Relaxed surfaces of Tl2Cd3Te4 (P-3m1)

Miller indices refer to the conventional cell with roughly a = 9.2 Å, c = 8.0 Å. A slab's termination, or an adsorbate's site, needn't be the most stable one. Unless it was free, the lattice is the bulk crystal's, which may come from another functional.

A (0001) slab (12 Cd, 16 Te and 8 Tl atoms), relaxed in r2SCAN+rVV10 with the first 18 atoms held:
36
Lattice="9.3249 0 0 -4.6625 8.0756 0 0 0 30.613" pbc="T T F"
Cd 0 2.697 12.325
Cd -2.327 6.727 12.325
Cd 2.327 6.727 12.325
Te 2.426 1.401 13.096
Te 6.899 1.401 13.096
Te 4.662 5.274 13.096
Te 0 5.384 13.284
Tl 0 0 15.306
Tl 4.662 0 15.306
Tl -2.331 4.038 15.306
Tl 2.331 4.038 15.306
Te 4.662 2.692 17.329
Te 0 2.801 17.517
Te -2.236 6.675 17.517
Te 2.236 6.675 17.517
Cd 2.336 1.349 18.288
Cd 6.989 1.349 18.288
Cd 4.662 5.379 18.288
Tl -1.994 4.31 7.517
Tl 1.994 4.31 7.517
Te 4.662 2.941 9.006
Te 0 2.685 9.447
Te -2.167 6.789 9.463
Te 2.167 6.789 9.463
Cd 4.662 5.619 10.137
Cd 2.519 1.45 10.195
Cd 6.806 1.45 10.195
Cd 0 3.117 20.39
Cd -2.281 6.68 20.43
Cd 2.281 6.68 20.43
Te 2.295 1.468 21.153
Te 7.03 1.468 21.153
Te 4.662 5.261 21.174
Te 0 5.596 21.712
Tl 4.662 8.024 22.899
Tl 4.662 0.648 23.104

A (01-11) slab (24 Cd, 32 Te and 16 Tl atoms), relaxed in r2SCAN+rVV10:
72
Lattice="9.3249 0 0 0 22.885 0 0 0 25.8424" pbc="T T F"
Tl 4.662 22.876 7.272
Te 2.075 13.96 7.849
Te 7.25 13.96 7.849
Te 2.458 2.317 8.016
Te 6.867 2.317 8.016
Tl 0 22.882 7.954
Cd 0 3.561 8.092
Cd 4.662 13.322 8.311
Te 4.662 6.117 9.332
Te 0 6.017 9.351
Te 0 17.629 9.478
Te 4.662 17.816 9.574
Cd 2.409 16.081 9.68
Cd 6.915 16.081 9.68
Tl 2.133 19.956 9.872
Tl 7.192 19.956 9.872
Cd 2.444 4.649 10.089
Cd 6.881 4.649 10.089
Tl 2.613 8.552 10.24
Tl 6.712 8.552 10.24
Cd 1.948 12.617 10.325
Cd 7.377 12.617 10.325
Te 4.662 22.347 10.449
Te 0 10.658 10.538
Te 4.662 11.235 10.483
Cd 2.411 1.14 10.654
Cd 6.914 1.14 10.654
Te 0 22.545 11.17
Te 2.266 14.669 12.308
Te 7.059 14.669 12.308
Te 2.491 3.265 12.575
Te 6.834 3.265 12.575
Cd 4.662 13.132 12.634
Tl 0 17.055 12.751
Tl 4.662 17.086 12.786
Cd 0 2.041 12.937
Cd 4.662 20.888 12.905
Tl 0 5.842 13.057
Tl 4.662 5.874 13.091
Cd 0 9.796 13.208
Te 2.172 19.664 13.267
Te 7.153 19.664 13.267
Te 2.397 8.259 13.534
Te 6.928 8.259 13.534
Te 4.662 0.383 14.673
Cd 2.252 21.788 15.188
Cd 7.073 21.788 15.188
Te 4.662 12.271 15.304
Te 0 0.582 15.393
Te 0 11.694 15.359
Cd 2.715 10.311 15.518
Cd 6.61 10.311 15.518
Tl 2.049 14.377 15.602
Tl 7.275 14.377 15.602
Cd 2.218 18.279 15.753
Cd 7.107 18.279 15.753
Tl 2.529 2.973 15.97
Tl 6.795 2.973 15.97
Cd 2.253 6.848 16.163
Cd 7.072 6.848 16.163
Te 0 5.113 16.269
Te 4.662 5.3 16.365
Te 0 16.812 16.51
Te 4.662 16.912 16.491
Cd 0 9.607 17.532
Cd 4.662 19.368 17.75
Te 2.204 20.612 17.826
Te 7.121 20.612 17.826
Tl 4.662 0.046 17.888
Te 2.587 8.968 17.994
Te 6.738 8.968 17.994
Tl 0 0.053 18.571

A (0001) slab (12 Cd, 16 Te and 8 Tl atoms), relaxed in r2SCAN+rVV10:
36
Lattice="9.3249 0 0 -4.6625 8.0756 0 0 0 28.4694" pbc="T T F"
Cd 0 2.507 7.691
Te 0 5.384 7.732
Cd -2.491 6.822 7.691
Cd 2.491 6.822 7.691
Te 2.529 1.46 7.828
Te 6.796 1.46 7.828
Te 4.662 5.155 7.828
Tl 4.662 0.048 10.092
Tl 2.373 4.014 10.092
Tl 6.952 4.014 10.092
Tl 0 0 10.385
Te 4.662 2.692 12.172
Te 0 2.82 12.402
Te -2.221 6.666 12.402
Te 2.221 6.666 12.402
Cd 2.338 1.35 13.155
Cd 6.987 1.35 13.155
Cd 4.662 5.376 13.155
Cd 0 2.7 15.314
Cd -2.324 6.726 15.314
Cd 2.324 6.726 15.314
Te 2.442 1.41 16.068
Te 6.883 1.41 16.068
Te 4.662 5.256 16.068
Te 0 5.384 16.297
Tl 0 0 18.085
Tl -2.29 4.062 18.378
Tl 2.29 4.062 18.378
Tl 0 8.028 18.378
Te 0 2.921 20.641
Te -2.133 6.615 20.641
Te 2.133 6.615 20.641
Te 4.662 2.692 20.737
Cd 2.171 1.254 20.778
Cd 7.153 1.254 20.778
Cd 4.662 5.568 20.778

A (02-21) slab (18 Cd, 24 Te and 12 Tl atoms), relaxed in r2SCAN+rVV10:
54
Lattice="9.3249 0 0 -4.6625 18.1129 0 0 0 23.7984" pbc="T T F"
Te 4.662 7.832 7.835
Cd 4.662 0.184 7.989
Te 0 8.233 8.106
Cd 2.522 9.545 8.066
Cd 6.803 9.545 8.066
Te -2.534 17.264 8.093
Te 2.534 17.264 8.093
Tl 4.662 14.364 8.176
Tl 2.07 5.537 8.316
Tl 7.255 5.537 8.316
Te 0 3.108 8.441
Tl 0 14.668 8.4
Te 4.662 3.008 8.462
Te -2.274 12.216 8.522
Te 2.274 12.216 8.522
Cd 2.23 1.756 9.451
Cd 7.095 1.756 9.451
Cd 0 10.858 9.57
Cd 4.662 7.447 10.697
Cd -2.357 16.64 10.851
Cd 2.357 16.64 10.851
Te 4.662 15.096 11.443
Te 2.24 6.22 11.548
Te 7.085 6.22 11.548
Te 0 15.325 11.823
Tl 0 3.656 11.899
Tl 4.662 3.656 11.899
Tl -2.331 12.712 11.899
Tl 2.331 12.712 11.899
Te 4.662 10.099 11.976
Te 2.24 1.092 12.251
Te 7.085 1.092 12.251
Te 0 10.328 12.355
Cd 2.305 8.784 12.948
Cd 7.02 8.784 12.948
Cd 0 17.977 13.101
Cd 4.662 14.567 14.228
Cd 2.23 5.555 14.347
Cd 7.095 5.555 14.347
Te 4.662 4.303 15.336
Te -2.388 13.208 15.276
Te 2.388 13.208 15.276
Te 0 4.203 15.357
Tl 4.662 10.756 15.399
Tl 2.07 1.774 15.482
Tl 7.255 1.774 15.482
Tl 0 11.06 15.623
Te 2.129 8.16 15.705
Te 7.196 8.16 15.705
Cd -2.141 15.88 15.732
Cd 2.141 15.88 15.732
Te 4.662 17.192 15.692
Cd 4.662 7.128 15.809
Te 0 17.592 15.963

A (10-10) slab (12 Cd, 16 Te and 8 Tl atoms), relaxed in r2SCAN+rVV10:
36
Lattice="8.1065 0 0 0 9.3249 0 0 0 30.5513" pbc="T T F"
Tl 8.088 2.353 7.396
Te 1.881 0.023 8.338
Te 2.253 4.67 8.436
Cd 4.948 4.652 9.347
Cd 2.866 2.164 9.797
Cd 2.836 7.171 9.828
Te 5.793 7.211 9.781
Te 5.876 2.118 9.86
Tl 0.156 4.698 11.237
Tl 0.099 9.285 11.162
Cd 5.114 7.037 12.531
Te 2.22 2.256 12.598
Cd 5.12 2.264 12.632
Te 2.193 7.081 12.64
Cd 3.034 4.663 13.943
Te 5.928 4.672 13.951
Te 6.093 9.294 13.966
Tl 0.007 2.312 15.244
Tl 8.099 6.974 15.308
Te 2.179 0.01 16.6
Cd 5.073 0.001 16.609
Te 2.014 4.632 16.585
Te 5.914 2.419 17.911
Cd 2.986 6.927 17.919
Cd 2.992 2.374 18.02
Te 5.886 6.919 17.953
Tl 7.95 0.036 19.315
Tl 8.008 4.623 19.39
Cd 5.271 2.508 20.724
Te 2.231 6.781 20.691
Te 2.314 2.549 20.77
Cd 5.241 6.826 20.755
Cd 3.159 9.315 21.204
Te 5.854 0.008 22.115
Te 6.225 4.685 22.214
Tl 0.018 7.016 23.155

A (11-22) slab (24 Cd, 32 Te and 16 Tl atoms), relaxed in r2SCAN+rVV10 with the first 42 atoms held:
72
Lattice="12.356 0 0 0 16.1513 0 0 0 29.541" pbc="T T F"
Te 0.349 10.877 11.572
Te 0.473 2.692 11.714
Tl 3.559 4.038 11.712
Te 6.646 5.384 11.709
Tl 3.559 12.113 11.712
Te 6.769 13.35 11.851
Cd 7.275 2.697 12.432
Cd 10.444 1.349 12.517
Cd 10.437 9.424 12.523
Te 11.017 14.751 13.04
Tl 1.8 0 13.241
Te 10.874 6.675 13.164
Tl 1.8 8.076 13.241
Te 5.081 9.476 13.318
Te 4.938 1.401 13.442
Cd 5.519 6.727 13.959
Cd 8.681 13.454 14.05
Cd 5.512 14.803 13.965
Te 9.186 2.801 14.631
Tl 0.04 4.038 14.771
Te 9.31 10.768 14.773
Tl 0.04 12.113 14.771
Te 3.127 13.459 14.768
Te 3.25 5.274 14.91
Cd 3.756 10.773 15.491
Cd 6.918 1.349 15.582
Cd 6.925 9.424 15.576
Te 7.499 6.675 16.099
Te 7.356 14.751 16.223
Tl 10.637 0 16.3
Tl 10.637 8.076 16.3
Te 1.562 1.401 16.377
Te 1.419 9.476 16.501
Cd 1.993 6.727 17.024
Cd 2 14.803 17.018
Cd 5.162 5.379 17.109
Te 5.668 10.877 17.69
Te 5.791 2.692 17.832
Tl 8.878 4.038 17.829
Te 11.964 5.384 17.827
Tl 8.878 12.113 17.829
Te 12.088 13.35 17.969
Te 12.283 9.809 7.303
Cd 10.58 7.955 8.386
Te 9.521 13.52 8.389
Te 10.377 5.279 8.791
Tl 6.979 11.788 8.94
Cd 10.958 11.391 9.287
Cd 1.14 8.958 9.632
Te 2.426 6.649 10.225
Te 8.724 9.325 10.219
Te 8.579 1.438 10.279
Tl 5.429 8.072 10.26
Tl 5.703 0.035 10.445
Cd 9.16 14.824 10.79
Cd 12.309 5.328 10.888
Cd 9.076 6.427 10.987
Cd 3.438 1.361 18.498
Cd 0.148 2.743 18.579
Cd 3.202 9.634 18.793
Tl 6.769 8.143 19.077
Te 3.879 6.697 19.241
Te 3.876 14.734 19.199
Te 10.043 1.452 19.315
Tl 7.028 16.093 19.281
Cd 11.357 15.305 19.899
Cd 1.244 12.56 20.368
Te 2.073 2.591 20.732
Tl 4.904 4.083 20.827
Cd 2.106 15.968 21.022
Te 2.617 10.466 21.27
Te 0.171 14.453 22.235
